Relaxed structures: InVSe2

Shear strain was applied to InVSe2 between [0001] and [1-100]. The strain is the decrease of the right angle between them, in hundredths of a radian. Indices refer to the conventional cell of the ordered crystal (P-6m2). Only the atoms relaxed in the strained cells.

InVSe2 (P-6m2), relaxed in OFR2 (VASP):
{"group": "P-6m2", "cell": {"a": 3.308, "c": 8.963}, "sites": [["In", "1e", "2/3", "1/3", 0], ["Se", "2i", "2/3", "1/3", 0.3273], ["V", "1b", 0, 0, 0.5]]}

InVSe2 (P-6m2), +0.75% shear strain between [0001] and [1-100], relaxed in r2SCAN (our DFT code):
{"group": "Cm", "cell": {"a": 5.78, "b": 3.337, "c": 9.03, "beta": 90.43}, "sites": [["In", "2a", 0, 0, 0], ["Se", "2a", 0.0019, 0, 0.671], ["Se", "2a", 0.4981, 0.5, 0.329], ["V", "2a", 0.1667, 0.5, 0.5]]}

InVSe2 (P-6m2), +0.75% shear strain between [0001] and [1-100], relaxed in PBEsol (our DFT code):
{"group": "Cm", "cell": {"a": 5.688, "b": 3.284, "c": 8.948, "beta": 90.43}, "sites": [["In", "2a", 0, 0, 0], ["Se", "2a", 0.0019, 0, 0.6731], ["Se", "2a", 0.4981, 0.5, 0.3269], ["V", "2a", 0.1667, 0.5, 0.5]]}

InVSe2 (P-6m2), +0.75% shear strain between [0001] and [1-100], relaxed in OFR2 (VASP):
{"group": "Cm", "cell": {"a": 5.729, "b": 3.308, "c": 8.963, "beta": 90.43}, "sites": [["In", "2a", 0.0002, 0, 0], ["Se", "2a", 0.0018, 0, 0.6727], ["Se", "2a", 0.498, 0.5, 0.3273], ["V", "2a", 0.1666, 0.5, 0.5]]}

InVSe2 (P-6m2), +0.75% shear strain between [0001] and [1-100], relaxed in HSE06 (our DFT code):
{"group": "Cm", "cell": {"a": 5.707, "b": 3.295, "c": 9.041, "beta": 90.43}, "sites": [["In", "2a", 0, 0, 0], ["Se", "2a", 0.0019, 0, 0.6707], ["Se", "2a", 0.4981, 0.5, 0.3293], ["V", "2a", 0.1667, 0.5, 0.5]]}

InVSe2 (P-6m2), +1.5% shear strain between [0001] and [1-100], relaxed in r2SCAN (our DFT code):
{"group": "Cm", "cell": {"a": 5.78, "b": 3.337, "c": 9.031, "beta": 90.86}, "sites": [["In", "2a", 0.4999, 0.5, 0], ["Se", "2a", 0.0037, 0, 0.671], ["Se", "2a", 0.4963, 0.5, 0.329], ["V", "2a", 0.1667, 0.5, 0.5]]}

InVSe2 (P-6m2), +1.5% shear strain between [0001] and [1-100], relaxed in PBEsol (our DFT code):
{"group": "Cm", "cell": {"a": 5.688, "b": 3.284, "c": 8.948, "beta": 90.86}, "sites": [["In", "2a", 0.0003, 0, 0], ["Se", "2a", 0.0038, 0, 0.6731], ["Se", "2a", 0.496, 0.5, 0.3269], ["V", "2a", 0.1666, 0.5, 0.5]]}

InVSe2 (P-6m2), +1.5% shear strain between [0001] and [1-100], relaxed in OFR2 (VASP):
{"group": "Cm", "cell": {"a": 5.729, "b": 3.308, "c": 8.963, "beta": 90.86}, "sites": [["In", "2a", 0.0012, 0, 0], ["Se", "2a", 0.0034, 0, 0.6727], ["Se", "2a", 0.4958, 0.5, 0.3272], ["V", "2a", 0.1663, 0.5, 0.5]]}

InVSe2 (P-6m2), +1.5% shear strain between [0001] and [1-100], relaxed in HSE06 (our DFT code):
{"group": "Cm", "cell": {"a": 5.708, "b": 3.295, "c": 9.041, "beta": 90.86}, "sites": [["In", "2a", 0, 0, 0], ["Se", "2a", 0.0037, 0, 0.6707], ["Se", "2a", 0.4962, 0.5, 0.3293], ["V", "2a", 0.1667, 0.5, 0.5]]}

InVSe2 (P-6m2), +2.25% shear strain between [0001] and [1-100], relaxed in r2SCAN (our DFT code):
{"group": "Cm", "cell": {"a": 5.78, "b": 3.337, "c": 9.031, "beta": 91.29}, "sites": [["In", "2a", 0.0002, 0, 0], ["Se", "2a", 0.0055, 0, 0.671], ["Se", "2a", 0.4944, 0.5, 0.329], ["V", "2a", 0.1666, 0.5, 0.5]]}

InVSe2 (P-6m2), +2.25% shear strain between [0001] and [1-100], relaxed in PBEsol (our DFT code):
{"group": "Cm", "cell": {"a": 5.688, "b": 3.284, "c": 8.949, "beta": 91.29}, "sites": [["In", "2a", 0.0006, 0, 0], ["Se", "2a", 0.0056, 0, 0.6731], ["Se", "2a", 0.494, 0.5, 0.3269], ["V", "2a", 0.1665, 0.5, 0.5]]}

InVSe2 (P-6m2), +2.25% shear strain between [0001] and [1-100], relaxed in OFR2 (VASP):
{"group": "Cm", "cell": {"a": 5.73, "b": 3.308, "c": 8.964, "beta": 91.29}, "sites": [["In", "2a", 0.0012, 0, 0], ["Se", "2a", 0.0053, 0, 0.6728], ["Se", "2a", 0.4939, 0.5, 0.3272], ["V", "2a", 0.1663, 0.5, 0.5]]}

InVSe2 (P-6m2), +2.25% shear strain between [0001] and [1-100], relaxed in HSE06 (our DFT code):
{"group": "Cm", "cell": {"a": 5.708, "b": 3.295, "c": 9.041, "beta": 91.29}, "sites": [["In", "2a", 0.0001, 0, 0], ["Se", "2a", 0.0056, 0, 0.6707], ["Se", "2a", 0.4943, 0.5, 0.3293], ["V", "2a", 0.1666, 0.5, 0.5]]}
